Relaxed point defects in BaSr2Sc2O5Cu2Se2 (I4/mmm)

Each is one defect in a periodic cell, named by the atoms that it adds and removes. Nearby atoms may have rearranged, and its site needn't be the most stable one. Unless it was free, the lattice is the bulk crystal's, which may come from another functional.

Cu in place of one Se atom (Ba9Cu19O45Sc18Se17Sr18, charge -4, atomic moments summing to 0.5 μB), relaxed in r2SCAN:
126
Lattice="12.3779 0 0 0 12.3779 0 6.1889 6.1889 13.3715" pbc="T T T"
Ba 10.344 2.032 0.046
O 4.136 4.136 0.007
O 8.226 4.148 0.005
O 4.149 8.226 0.007
O 8.238 8.238 0.006
Ba 2.031 10.344 0.047
Ba 10.347 10.352 0.043
Ba 2.025 2.029 0.053
Sc 4.119 4.12 2.026
Sc 8.252 4.125 2.015
Sc 12.383 4.142 2.003
Sc 12.371 8.236 2.004
Sc 4.122 8.255 2.018
Sc 8.256 8.258 2.024
Sc 4.14 12.384 2.004
Sc 8.235 12.373 2.002
O 12.38 2.108 2.097
O 12.374 10.273 2.096
O 2.105 12.379 2.097
O 10.27 12.373 2.096
Sc 12.379 12.379 2.118
O 4.143 2.067 2.291
O 8.228 2.065 2.259
O 2.066 4.144 2.29
O 6.188 4.133 2.306
O 10.312 4.151 2.264
O 4.132 6.189 2.305
O 8.246 6.19 2.304
O 12.376 6.19 2.292
O 2.062 8.23 2.259
O 6.188 8.247 2.303
O 10.309 8.235 2.286
O 4.147 10.314 2.263
O 8.234 10.311 2.285
O 6.187 12.377 2.29
Sr 2.002 2.004 3.818
Sr 6.195 2.048 3.795
Sr 10.359 2.019 3.79
Sr 2.047 6.199 3.795
Sr 6.189 6.192 3.779
Sr 10.327 6.187 3.798
Sr 6.182 10.328 3.796
Sr 2.014 10.363 3.806
Sr 10.375 10.377 3.818
Cu 12.385 12.392 4.857
Se 12.372 8.224 5.246
Se 8.249 8.25 5.25
Se 8.216 12.369 5.242
Se 4.129 4.129 5.252
Se 8.269 4.107 5.282
Se 12.388 4.162 5.251
Se 4.106 8.269 5.28
Se 4.158 12.383 5.254
Cu 10.608 12.461 6.429
Cu 12.422 10.641 6.462
Cu 14.135 12.339 6.462
Cu 12.308 14.15 6.465
Cu 10.399 3.971 6.73
Cu 6.19 4.147 6.688
Cu 14.421 4.138 6.705
Cu 4.148 6.19 6.688
Cu 8.229 6.192 6.684
Cu 12.372 6.191 6.675
Cu 6.191 8.229 6.684
Cu 10.346 8.238 6.696
Cu 14.353 8.366 6.739
Cu 8.24 10.345 6.698
Cu 3.997 10.39 6.739
Cu 6.191 12.373 6.679
Cu 4.138 14.418 6.704
Cu 8.386 14.351 6.734
Se 10.296 6.161 8.129
Se 14.456 6.209 8.139
Se 6.168 10.296 8.136
Se 6.214 14.456 8.135
Se 6.188 6.19 8.163
Se 10.257 10.254 8.171
Se 14.501 14.503 8.186
Se 14.522 10.223 8.349
Se 10.226 14.518 8.359
Sr 12.373 12.373 9.435
Sr 16.508 8.245 9.627
Sr 8.26 8.26 9.606
Sr 12.366 8.26 9.566
Sr 8.261 12.365 9.57
Sr 16.49 12.382 9.569
Sr 8.245 16.509 9.63
Sr 12.382 16.49 9.571
Sr 16.497 16.497 9.612
O 12.375 6.188 11.026
O 6.186 12.376 11.027
O 8.261 6.195 11.1
O 16.491 6.185 11.098
O 6.193 8.261 11.098
O 10.32 8.25 11.112
O 8.25 10.322 11.113
O 12.372 10.312 11.09
O 10.311 12.372 11.094
O 14.436 12.378 11.089
O 12.378 14.438 11.091
O 16.502 14.431 11.112
O 6.184 16.491 11.101
O 14.429 16.501 11.112
O 14.427 8.237 11.162
O 16.514 10.321 11.163
O 8.236 14.427 11.164
O 10.321 16.514 11.165
Sc 10.314 10.315 11.347
Sc 14.441 10.309 11.334
Sc 10.308 14.442 11.336
Sc 14.438 14.438 11.344
Sc 6.188 6.186 11.366
Sc 10.327 6.192 11.362
Sc 14.424 6.182 11.359
Sc 6.191 10.327 11.36
Sc 6.181 14.425 11.361
O 6.183 6.192 13.325
Ba 12.375 12.376 13.308
O 10.397 6.212 13.361
Ba 12.388 8.267 13.366
O 6.209 10.397 13.36
Ba 8.265 12.387 13.368
Ba 16.487 12.363 13.361
O 18.541 14.356 13.361
Ba 12.364 16.489 13.363
O 14.356 18.545 13.359

Cu in place of one Ba atom (Ba8Cu19O45Sc18Se18Sr18, charge -1), relaxed in r2SCAN:
126
Lattice="12.3779 0 0 0 12.3779 0 6.1889 6.1889 13.3715" pbc="T T T"
O 4.312 8.104 0.005
O 8.067 8.105 0.002
Cu 6.19 7.547 0.105
Sc 12.379 4.127 2.006
Sc 4.161 4.155 1.984
Sc 8.223 4.155 1.984
Sc 4.168 8.195 2.04
Sc 8.211 8.195 2.034
Sc 12.377 8.236 1.992
Sc 4.12 12.389 2.01
Sc 8.262 12.389 2.008
Sc 12.378 12.36 2.003
O 2.082 8.245 2.215
O 10.295 8.245 2.218
O 4.138 10.296 2.234
O 8.244 10.296 2.23
O 4.119 2.06 2.295
O 8.265 2.06 2.296
O 12.38 2.051 2.254
O 2.063 4.119 2.286
O 6.192 4.056 2.349
O 10.318 4.119 2.292
O 12.379 6.187 2.295
O 12.38 10.297 2.298
O 2.062 12.362 2.283
O 6.192 12.37 2.258
O 10.318 12.361 2.285
O 4.079 6.172 2.401
O 8.301 6.173 2.402
O 6.191 8.247 2.448
Sr 2.066 2.074 3.77
Sr 6.191 2.055 3.788
Sr 10.314 2.07 3.772
Sr 6.19 6.135 3.77
Sr 2.052 6.17 3.797
Sr 10.325 6.172 3.796
Sr 2.074 10.295 3.758
Sr 6.193 10.322 3.785
Sr 10.303 10.298 3.757
Se 12.38 4.116 5.249
Se 12.379 8.242 5.225
Se 4.128 12.367 5.224
Se 8.263 12.367 5.226
Se 12.378 12.37 5.203
Se 4.13 4.108 5.282
Se 8.256 4.105 5.28
Se 4.12 8.245 5.262
Se 8.262 8.246 5.258
Cu 6.194 4.143 6.702
Cu 10.338 4.147 6.686
Cu 14.424 4.144 6.691
Cu 4.153 6.186 6.69
Cu 8.217 6.181 6.686
Cu 12.371 6.188 6.688
Cu 6.189 8.217 6.681
Cu 10.336 8.223 6.679
Cu 14.416 8.217 6.68
Cu 4.146 10.342 6.667
Cu 8.228 10.335 6.674
Cu 12.374 10.339 6.669
Cu 6.196 12.38 6.677
Cu 10.35 12.374 6.677
Cu 14.41 12.368 6.67
Cu 4.141 14.409 6.684
Cu 8.227 14.409 6.686
Cu 12.375 14.41 6.681
Se 10.304 6.182 8.132
Se 14.441 6.178 8.133
Se 6.186 10.305 8.11
Se 10.306 10.299 8.082
Se 14.447 10.297 8.075
Se 6.186 14.429 8.139
Se 10.303 14.439 8.094
Se 14.446 14.433 8.094
Se 6.187 6.183 8.154
Sr 12.377 8.242 9.574
Sr 8.256 8.263 9.592
Sr 16.499 8.259 9.594
Sr 12.374 12.325 9.592
Sr 8.245 12.366 9.57
Sr 16.509 12.364 9.571
Sr 8.271 16.474 9.605
Sr 12.378 16.515 9.568
Sr 16.487 16.478 9.604
O 12.379 14.451 10.871
O 12.378 10.24 11.009
O 10.269 12.359 10.959
O 14.485 12.358 10.959
O 8.252 6.169 11.072
O 12.378 6.185 11.1
O 16.506 6.169 11.077
O 6.189 8.241 11.102
O 10.301 8.249 11.063
O 14.452 8.249 11.065
O 8.251 10.313 11.071
O 16.507 10.31 11.073
O 6.186 12.374 11.066
O 6.189 16.483 11.065
O 10.326 16.482 11.141
O 14.43 16.482 11.141
O 8.28 14.434 11.153
O 16.479 14.436 11.156
Sc 14.448 6.202 11.349
Sc 10.383 14.373 11.341
Sc 14.376 14.373 11.341
Sc 6.191 6.173 11.35
Sc 10.308 6.202 11.353
Sc 6.191 10.316 11.357
Sc 10.348 10.342 11.38
Sc 14.407 10.342 11.379
Sc 6.191 14.421 11.366
O 10.299 6.209 13.368
O 14.46 6.214 13.365
Ba 8.253 8.262 13.36
Ba 12.375 8.342 13.363
Ba 16.509 8.263 13.365
O 10.21 10.218 13.368
O 14.55 10.216 13.367
O 6.188 10.329 13.367
Ba 8.3 12.352 13.358
Ba 16.454 12.359 13.365
O 6.193 14.443 13.365
Ba 8.269 16.489 13.363
Ba 16.488 16.485 13.37
Ba 12.381 16.697 13.362
O 6.187 18.497 13.362

Cu in place of one Sr atom (Ba9Cu19O45Sc18Se18Sr17, charge -1), loosely relaxed in r2SCAN:
126
Lattice="12.3779 0 0 0 12.3779 0 6.1889 6.1889 13.3715" pbc="T T T"
Ba 6.195 6.186 0.088
Sc 4.118 4.117 2.005
Sc 8.263 4.116 2.006
Sc 12.38 4.127 1.999
Sc 4.119 8.26 2.007
Sc 8.262 8.26 2.009
Sc 12.38 8.25 2
Sc 4.13 12.379 1.999
Sc 8.252 12.379 1.999
Sc 12.38 12.379 1.99
O 4.128 2.061 2.285
O 8.257 2.06 2.288
O 12.38 2.064 2.261
O 2.062 4.127 2.286
O 6.19 4.13 2.264
O 10.321 4.127 2.289
O 4.132 6.189 2.263
O 8.255 6.189 2.264
O 12.377 6.189 2.277
O 2.062 8.254 2.282
O 6.19 8.251 2.263
O 10.32 8.254 2.284
O 4.128 10.319 2.285
O 8.258 10.319 2.285
O 12.379 10.315 2.261
O 2.066 12.375 2.261
O 6.19 12.374 2.278
O 10.316 12.374 2.263
Sr 2.061 2.058 3.773
Sr 6.192 2.053 3.778
Sr 10.323 2.057 3.777
Sr 2.056 6.192 3.779
Sr 6.193 6.193 3.779
Sr 10.325 6.193 3.783
Sr 2.059 10.32 3.777
Sr 6.193 10.322 3.781
Sr 10.322 10.319 3.782
Se 4.131 4.128 5.225
Se 8.258 4.129 5.225
Se 8.25 8.248 5.224
Se 4.13 8.258 5.224
Se 4.109 12.39 5.249
Se 12.388 12.381 5.18
Se 12.394 4.108 5.251
Se 12.385 8.271 5.251
Se 8.272 12.381 5.255
Cu 6.19 4.135 6.667
Cu 10.336 4.06 6.686
Cu 14.457 4.054 6.718
Cu 4.134 6.192 6.666
Cu 8.234 6.189 6.674
Cu 12.374 6.187 6.67
Cu 6.187 8.233 6.673
Cu 10.323 8.282 6.69
Cu 14.447 8.296 6.709
Cu 4.057 10.333 6.692
Cu 8.28 10.313 6.697
Cu 12.38 10.428 6.736
Cu 6.185 12.372 6.672
Cu 10.438 12.378 6.731
Cu 14.343 12.377 6.745
Cu 12.376 14.342 6.743
Cu 4.05 14.449 6.715
Cu 8.274 14.446 6.711
Se 6.186 6.186 8.12
Se 10.309 6.181 8.091
Se 14.445 6.18 8.092
Se 6.179 10.307 8.093
Se 10.318 10.318 8.132
Se 14.424 10.323 8.148
Se 6.173 14.444 8.094
Se 10.316 14.424 8.141
Se 14.415 14.417 8.161
Sr 8.262 8.26 9.561
Sr 12.373 8.278 9.556
Sr 16.495 8.258 9.563
Sr 8.276 12.374 9.557
Sr 16.478 12.375 9.566
Sr 8.259 16.495 9.566
Sr 12.375 16.478 9.562
Sr 16.495 16.496 9.571
Cu 12.376 12.393 10.422
O 8.253 6.191 11.065
O 12.378 6.191 11.055
O 16.503 6.191 11.065
O 14.439 8.25 11.064
O 6.189 8.252 11.066
O 10.312 8.25 11.067
O 8.25 10.313 11.066
O 12.378 10.285 11.15
O 16.505 10.31 11.065
O 6.19 12.378 11.056
O 10.284 12.378 11.146
O 14.469 12.378 11.15
O 8.25 14.44 11.067
O 16.505 14.442 11.069
O 12.378 14.47 11.146
O 6.189 16.502 11.064
O 10.312 16.504 11.067
O 14.44 16.505 11.068
Sc 6.189 6.188 11.33
Sc 10.32 6.188 11.332
Sc 14.436 6.188 11.332
Sc 6.188 10.321 11.332
Sc 10.329 10.33 11.329
Sc 14.427 10.329 11.331
Sc 6.188 14.436 11.332
Sc 10.328 14.428 11.329
Sc 14.429 14.428 11.333
O 6.19 6.19 13.347
Ba 8.258 8.259 13.342
Ba 12.381 8.267 13.349
Ba 16.499 8.257 13.34
Ba 8.267 12.373 13.346
Ba 16.487 12.375 13.338
Ba 8.257 16.501 13.335
Ba 12.379 16.491 13.342
Ba 16.502 16.501 13.332
O 10.321 6.189 13.354
O 14.436 6.189 13.354
O 6.188 10.321 13.354
O 10.296 10.296 13.364
O 14.463 10.293 13.366
O 6.19 14.434 13.355
O 10.296 14.459 13.365
O 14.461 14.463 13.368

Cu in place of one Sc atom (Ba9Cu19O45Sc17Se18Sr18, charge -2), loosely relaxed in r2SCAN:
126
Lattice="12.3779 0 0 0 12.3779 0 6.1889 6.1889 13.3715" pbc="T T T"
O 4.139 4.139 0.007
O 8.238 4.139 0.007
Ba 6.186 6.191 0.008
Ba 10.303 6.19 -0.001
O 4.137 8.24 0.006
O 8.238 8.24 0.003
Ba 1.958 1.956 0.109
Ba 10.418 1.955 0.107
Ba 1.96 10.416 0.105
Ba 10.416 10.415 0.108
Sc 4.117 4.118 2.021
Sc 8.259 4.118 2.02
Sc 12.376 4.141 2.014
Sc 12.376 8.233 2.01
Sc 4.118 8.259 2.018
Sc 8.259 8.259 2.016
Sc 4.145 12.376 2.013
Sc 8.237 12.377 2.012
Cu 12.379 12.358 2
O 12.378 2.149 2.229
O 12.38 10.224 2.232
O 2.154 12.376 2.232
O 10.228 12.378 2.23
O 4.146 2.071 2.293
O 8.233 2.072 2.294
O 2.07 4.144 2.292
O 6.188 4.133 2.299
O 10.305 4.142 2.292
O 4.134 6.189 2.3
O 8.243 6.19 2.301
O 12.38 6.188 2.345
O 2.071 8.23 2.295
O 6.189 8.243 2.303
O 10.305 8.232 2.296
O 4.146 10.305 2.293
O 8.233 10.306 2.294
O 6.191 12.379 2.346
Sr 1.983 1.983 3.711
Sr 10.397 1.981 3.713
Sr 1.985 10.395 3.712
Sr 10.395 10.397 3.711
Sr 6.188 2.07 3.79
Sr 2.069 6.186 3.79
Sr 6.187 6.185 3.78
Sr 10.31 6.185 3.787
Sr 6.187 10.312 3.788
Se 4.114 4.115 5.248
Se 12.383 4.118 5.243
Se 12.376 8.261 5.243
Se 4.116 12.384 5.242
Se 8.261 12.375 5.246
Se 8.261 4.112 5.256
Se 4.113 8.262 5.252
Se 8.262 8.262 5.253
Se 12.386 12.38 5.319
Cu 6.187 4.149 6.677
Cu 10.348 4.139 6.672
Cu 14.421 4.141 6.672
Cu 4.148 6.189 6.674
Cu 8.219 6.188 6.678
Cu 12.376 6.191 6.683
Cu 6.187 8.221 6.677
Cu 10.339 8.234 6.677
Cu 14.413 8.233 6.679
Cu 4.136 10.346 6.67
Cu 8.229 10.339 6.68
Cu 12.378 10.322 6.712
Cu 6.187 12.374 6.685
Cu 10.327 12.378 6.708
Cu 14.442 12.378 6.716
Cu 4.135 14.421 6.67
Cu 8.228 14.41 6.681
Cu 12.376 14.439 6.714
Se 6.185 6.186 8.135
Se 10.309 6.186 8.12
Se 14.444 6.185 8.124
Se 6.182 10.308 8.123
Se 10.299 10.302 8.136
Se 14.45 10.302 8.139
Se 6.181 14.443 8.122
Se 10.3 14.45 8.137
Se 14.452 14.456 8.136
Sr 8.257 8.26 9.605
Sr 12.376 8.252 9.594
Sr 16.493 8.259 9.604
Sr 8.25 12.379 9.593
Sr 12.374 12.377 9.608
Sr 16.499 12.379 9.59
Sr 8.257 16.494 9.601
Sr 12.376 16.501 9.59
Sr 16.494 16.494 9.598
O 8.267 6.188 11.048
O 16.484 6.186 11.049
O 6.185 16.485 11.048
O 12.376 6.187 11.054
O 6.186 8.268 11.051
O 10.326 8.252 11.066
O 14.425 8.252 11.068
O 8.251 10.329 11.067
O 12.376 10.316 11.091
O 16.502 10.33 11.067
O 6.185 12.376 11.054
O 10.313 12.378 11.09
O 14.436 12.377 11.09
O 8.251 14.429 11.067
O 12.376 14.44 11.089
O 16.502 14.428 11.065
O 10.326 16.504 11.065
O 14.425 16.504 11.064
Sc 6.187 6.189 11.299
Sc 10.315 6.19 11.361
Sc 14.436 6.19 11.36
Sc 6.188 10.316 11.362
Sc 10.303 10.305 11.374
Sc 14.45 10.305 11.372
Sc 6.188 14.437 11.359
Sc 10.303 14.452 11.372
Sc 14.449 14.451 11.369
O 6.189 6.185 13.243
O 10.358 6.187 13.363
O 14.395 6.188 13.362
Ba 12.375 8.26 13.369
O 6.186 10.359 13.364
Ba 8.261 12.378 13.368
O 6.188 14.395 13.361
Ba 12.375 16.492 13.37

Cu in place of one Sc atom (Ba9Cu19O45Sc17Se18Sr18, charge -1, atomic moments summing to 1 μB), loosely relaxed in r2SCAN:
126
Lattice="12.3779 0 0 0 12.3779 0 6.1889 6.1889 13.3715" pbc="T T T"
Ba 6.188 2.061 0
O 4.128 4.128 0.014
O 8.25 4.128 0.011
O 12.376 4.128 0.002
Ba 2.061 6.191 0
Ba 6.188 6.191 0.007
Ba 10.315 6.19 0.001
O -0.001 8.248 0.001
O 4.127 8.25 0.012
O 8.248 8.249 0.009
Ba 6.187 10.314 0
O 4.128 12.377 0.002
O 8.247 12.377 0.001
Ba 1.97 1.969 0.061
Ba 10.406 1.969 0.063
Ba 1.97 10.406 0.064
Ba 10.405 10.404 0.067
Sc 4.115 4.114 2.023
Sc 8.264 4.114 2.021
Sc 12.377 4.112 2.016
Sc 4.114 8.263 2.02
Sc 8.264 8.263 2.017
Sc 12.377 8.264 2.013
Sc 4.112 12.376 2.015
Sc 8.265 12.376 2.015
Cu 12.376 12.375 2.103
O 12.38 2.032 2.221
O 12.38 10.342 2.222
O 2.034 12.378 2.223
O 10.343 12.379 2.221
O 4.119 2.055 2.305
O 8.259 2.055 2.307
O 2.055 4.117 2.305
O 6.19 4.118 2.29
O 10.322 4.117 2.305
O 4.12 6.189 2.291
O 8.259 6.189 2.291
O 12.379 6.188 2.272
O 2.055 8.256 2.308
O 6.189 8.257 2.293
O 10.322 8.256 2.307
O 4.12 10.321 2.306
O 8.258 10.321 2.306
O 6.189 12.377 2.272
Sr 2.017 2.016 3.758
Sr 10.364 2.016 3.755
Sr 6.188 2.062 3.782
Sr 2.062 6.185 3.782
Sr 6.188 6.187 3.776
Sr 10.317 6.185 3.781
Sr 6.187 10.316 3.782
Sr 2.017 10.363 3.754
Sr 10.364 10.364 3.75
Se 4.119 4.118 5.241
Se 12.384 4.115 5.225
Se 4.116 8.258 5.246
Se 8.261 8.26 5.247
Se 12.376 8.262 5.226
Se 4.114 12.381 5.222
Se 8.261 12.373 5.229
Se 8.26 4.116 5.251
Se 12.388 12.379 5.312
Cu 6.187 4.149 6.677
Cu 10.349 4.14 6.672
Cu 14.422 4.141 6.672
Cu 4.146 6.189 6.674
Cu 8.22 6.189 6.679
Cu 12.376 6.191 6.684
Cu 6.187 8.221 6.678
Cu 10.34 8.234 6.676
Cu 14.413 8.233 6.678
Cu 4.134 10.345 6.668
Cu 8.227 10.338 6.68
Cu 12.378 10.312 6.718
Cu 6.186 12.373 6.688
Cu 10.32 12.379 6.713
Cu 14.45 12.376 6.723
Cu 4.132 14.419 6.666
Cu 8.226 14.409 6.681
Cu 12.376 14.445 6.72
Se 6.184 6.186 8.133
Se 10.317 6.187 8.117
Se 14.438 6.185 8.119
Se 6.18 10.314 8.119
Se 10.301 10.305 8.129
Se 14.449 10.304 8.134
Se 6.176 14.437 8.117
Se 10.303 14.449 8.131
Se 14.45 14.453 8.131
Sr 8.259 8.261 9.592
Sr 12.377 8.253 9.599
Sr 16.49 8.26 9.588
Sr 8.251 12.379 9.599
Sr 12.376 12.377 9.613
Sr 16.499 12.379 9.595
Sr 8.258 16.491 9.587
Sr 12.377 16.501 9.596
Sr 16.491 16.491 9.585
O 8.266 6.186 11.041
O 16.485 6.186 11.04
O 6.184 8.267 11.042
O 6.184 16.486 11.039
O 12.375 6.188 11.082
O 10.323 8.251 11.074
O 14.429 8.251 11.074
O 8.25 10.326 11.074
O 12.377 10.316 11.1
O 16.504 10.326 11.071
O 6.185 12.376 11.083
O 10.313 12.378 11.099
O 14.438 12.377 11.098
O 8.25 14.432 11.074
O 12.376 14.44 11.097
O 16.503 14.431 11.071
O 10.322 16.505 11.071
O 14.429 16.505 11.071
Sc 6.187 6.188 11.294
Sc 10.309 6.19 11.362
Sc 14.441 6.189 11.361
Sc 6.188 10.311 11.362
Sc 10.304 10.306 11.378
Sc 14.45 10.306 11.375
Sc 6.188 14.442 11.36
Sc 10.304 14.451 11.376
Sc 14.449 14.451 11.373
O 6.188 6.186 13.239

Sc in place of one O atom (Ba9Cu18O44Sc19Se18Sr18, charge +1), relaxed in r2SCAN:
126
Lattice="12.3779 0 0 0 12.3779 0 6.1889 6.1889 13.3715" pbc="T T T"
O 8.302 4.093 0
O 4.111 8.23 0.009
O 8.31 8.239 0.044
Sc 12.421 12.291 1.832
O 10.27 12.537 1.8
Sc 12.406 4.176 1.915
Sc 4.087 12.382 1.928
Sc 8.176 12.355 1.913
Sc 4.091 4.118 1.955
Sc 8.239 4.104 1.994
Sc 4.095 8.244 2.008
Sc 8.271 8.235 2.039
Sc 12.363 8.237 1.995
O 4.08 2.061 2.238
O 6.179 4.093 2.187
O 12.31 10.305 2.201
O 2.032 12.417 2.207
O 6.142 12.377 2.213
O 10.344 3.941 2.328
O 2.018 4.058 2.275
O 8.289 6.139 2.291
O 4.09 6.167 2.277
O 12.324 6.165 2.285
O 2.036 8.245 2.309
O 6.182 8.235 2.258
O 4.079 10.322 2.259
O 8.277 10.334 2.283
O 8.333 2.029 2.356
O 10.314 8.225 2.351
Sc 10.401 1.923 2.814
Sr 6.095 2.048 3.628
Sr 6.125 10.303 3.737
Sr 2.001 10.352 3.75
Sr 2.061 2.041 3.821
Sr 10.303 6.136 3.823
Sr 2.043 6.173 3.765
Sr 6.153 6.164 3.75
Sr 10.279 10.294 3.801
Se 11.907 12.797 4.384
Se 4.01 4.107 5.249
Se 12.352 4.051 5.168
Se 4.128 8.244 5.209
Se 8.229 8.222 5.207
Se 12.382 8.249 5.207
Se 7.942 12.303 5.24
Se 8.025 4.134 5.259
Se 3.891 12.377 5.305
Sr 9.936 14.338 5.804
Cu 7.109 14.347 6.341
Cu 6.192 8.279 6.649
Cu 5.884 12.163 6.625
Cu 5.99 4.231 6.67
Cu 4.158 6.188 6.67
Cu 8.228 6.191 6.675
Cu 12.565 6.284 6.679
Cu 14.541 8.124 6.697
Cu 10.338 8.332 6.674
Cu 12.878 9.996 6.731
Cu 4.158 10.246 6.675
Cu 8.237 10.235 6.68
Cu 11.802 12.085 6.722
Cu 4.362 14.408 6.668
Cu 14.247 4.089 6.751
Cu 14.188 12.336 6.872
Cu 11.112 4.298 7.142
Cu 12.683 14.309 7.127
Se 10.368 10.44 7.945
Se 6.2 6.221 8.13
Se 10.321 6.287 8.091
Se 14.503 6.159 8.162
Se 6.218 10.309 8.151
Se 14.643 10.237 8.283
Se 14.717 14.546 8.288
Se 6.138 14.503 8.38
Se 10.548 14.619 8.466
Sr 16.566 8.244 9.532
Sr 8.31 8.3 9.518
Sr 12.407 8.293 9.55
Sr 8.318 12.411 9.517
Sr 8.314 16.523 9.54
Sr 16.54 12.381 9.613
Sr 16.548 16.551 9.636
Sr 12.473 12.389 9.652
Sr 12.51 16.521 9.744
O 8.308 6.214 10.954
O 12.399 6.241 11.022
O 6.246 8.276 11.035
O 10.349 8.291 11.035
O 8.298 10.35 10.995
O 16.538 6.225 11.1
O 14.474 8.265 11.067
O 12.413 10.319 11.1
O 16.554 10.317 11.094
O 6.249 12.396 11.051
O 10.352 12.398 11.066
O 14.505 12.383 11.145
O 8.3 14.457 11.092
O 6.251 16.511 11.072
Sc 6.267 6.19 11.247
O 16.556 14.449 11.177
O 12.445 14.457 11.227
O 10.364 16.534 11.168
O 14.507 16.526 11.183
Sc 10.341 6.215 11.298
Sc 14.445 6.22 11.331
Sc 10.339 10.348 11.316
Sc 14.481 10.318 11.346
Sc 6.246 10.352 11.285
Sc 6.231 14.45 11.351
Sc 14.504 14.447 11.401
Sc 10.363 14.456 11.352
Ba 16.569 8.239 13.035
O 6.326 6.179 13.227
O 10.302 6.228 13.31
O 14.286 6.223 13.311
Ba 8.275 8.255 13.268
Ba 12.356 8.275 13.262
O 10.28 10.337 13.329
O 6.236 10.359 13.307
Ba 8.288 12.412 13.278
Ba 16.513 12.397 13.313
Ba 8.298 16.479 13.269
Ba 16.509 16.516 13.309
Ba 12.397 12.394 13.359
O 6.218 14.415 13.368
Ba 12.368 16.477 13.368

Sc in place of one O atom (Ba9Cu18O44Sc19Se18Sr18, charge +3), loosely relaxed in r2SCAN:
126
Lattice="12.3779 0 0 0 12.3779 0 6.1889 6.1889 13.3715" pbc="T T T"
Sc 8.219 4.187 1.906
Sc 12.413 4.188 1.927
Sc 8.214 12.315 1.905
Sc 12.416 12.315 1.925
Sc 4.135 4.128 1.971
Sc 4.13 8.252 1.99
Sc 8.255 8.252 1.96
Sc 12.393 8.253 1.968
Sc 4.134 12.379 1.971
O 8.358 2.062 2.193
O 10.325 8.254 2.247
O 4.157 2.065 2.267
O 2.032 4.048 2.261
O 10.329 3.998 2.306
O 6.218 4.111 2.254
O 4.119 6.176 2.279
O 8.293 6.179 2.259
O 12.361 6.172 2.258
O 2.06 8.251 2.284
O 6.202 8.25 2.272
O 4.12 10.33 2.277
O 8.29 10.325 2.262
O 12.362 10.333 2.263
O 6.216 12.397 2.256
O 2.033 12.461 2.263
O 10.328 12.498 2.292
Sc 10.237 2.056 2.841
Sr 2.148 2.069 3.75
Sr 6.19 2.067 3.684
Sr 10.323 6.224 3.692
Sr 6.189 10.3 3.748
Sr 10.323 10.281 3.698
Sr 2.083 6.197 3.76
Sr 6.188 6.204 3.751
Sr 2.081 10.31 3.757
Se 4.162 4.118 5.191
Se 4.127 8.259 5.246
Se 8.272 8.258 5.193
Se 12.373 8.257 5.181
Se 4.158 12.39 5.174
Se 8.267 4.132 5.3
Se 12.436 4.156 5.326
Se 8.28 12.387 5.29
Se 12.434 12.364 5.318
Sr 10.38 14.465 5.827
Cu 10.344 4.92 6.449
Cu 10.353 11.622 6.469
Cu 7.524 14.434 6.477
Cu 13.177 14.436 6.484
Cu 10.342 8.189 6.637
Cu 4.21 14.423 6.638
Cu 6.092 4.163 6.697
Cu 14.62 4.163 6.711
Cu 4.148 6.189 6.662
Cu 8.218 6.329 6.709
Cu 12.448 6.339 6.719
Cu 6.196 8.233 6.655
Cu 14.413 8.231 6.662
Cu 8.222 10.189 6.71
Cu 12.445 10.179 6.718
Cu 4.144 10.346 6.657
Cu 6.092 12.331 6.672
Cu 14.627 12.353 6.715
Se 6.206 6.183 8.112
Se 14.465 6.186 8.117
Se 6.205 10.319 8.098
Se 14.463 10.315 8.102
Se 10.324 10.171 8.238
Se 10.325 6.304 8.27
Se 6.093 14.44 8.263
Se 14.616 14.445 8.253
Se 10.328 14.43 8.503
Sr 16.516 8.253 9.476
Sr 8.243 8.251 9.591
Sr 12.409 8.251 9.59
Sr 8.275 12.38 9.57
Sr 12.385 12.384 9.56
Sr 16.528 12.354 9.587
Sr 8.277 16.496 9.569
Sr 12.383 16.493 9.561
Sr 16.527 16.525 9.589
O 16.519 6.204 11.038
O 6.184 8.252 11.034
O 14.463 8.252 11.035
O 16.519 10.3 11.034
O 14.459 12.379 11.048
O 14.458 16.501 11.049
O 8.265 6.191 11.066
O 12.389 6.187 11.062
O 10.332 8.252 11.112
O 8.264 10.311 11.063
O 12.39 10.316 11.059
O 6.201 12.374 11.074
O 10.328 12.363 11.139
O 8.253 14.44 11.137
O 12.402 14.44 11.132
O 16.521 14.44 11.119
O 6.203 16.506 11.072
O 10.327 16.516 11.143
Sc 6.218 6.178 11.306
Sc 10.327 6.189 11.342
Sc 14.438 6.171 11.286
Sc 6.217 10.324 11.307
Sc 10.327 10.315 11.341
Sc 14.44 10.332 11.287
Sc 6.21 14.441 11.339
Sc 10.327 14.439 11.319
Sc 14.45 14.44 11.327
Ba 16.512 8.249 12.988
O 6.192 6.201 13.327
O 14.461 6.171 13.306
Ba 8.299 8.252 13.272
Ba 12.371 8.25 13.27
O 6.186 10.3 13.329
O 14.465 10.331 13.307
Ba 8.297 12.408 13.283
Ba 12.356 12.41 13.282
Ba 16.511 12.417 13.252
O 14.459 14.442 13.344
Ba 8.298 16.474 13.285
Ba 12.353 16.472 13.283
Ba 16.511 16.468 13.256
O 10.324 6.202 13.357
O 10.325 10.305 13.356
O 6.199 14.443 13.353
O 10.32 14.439 13.367
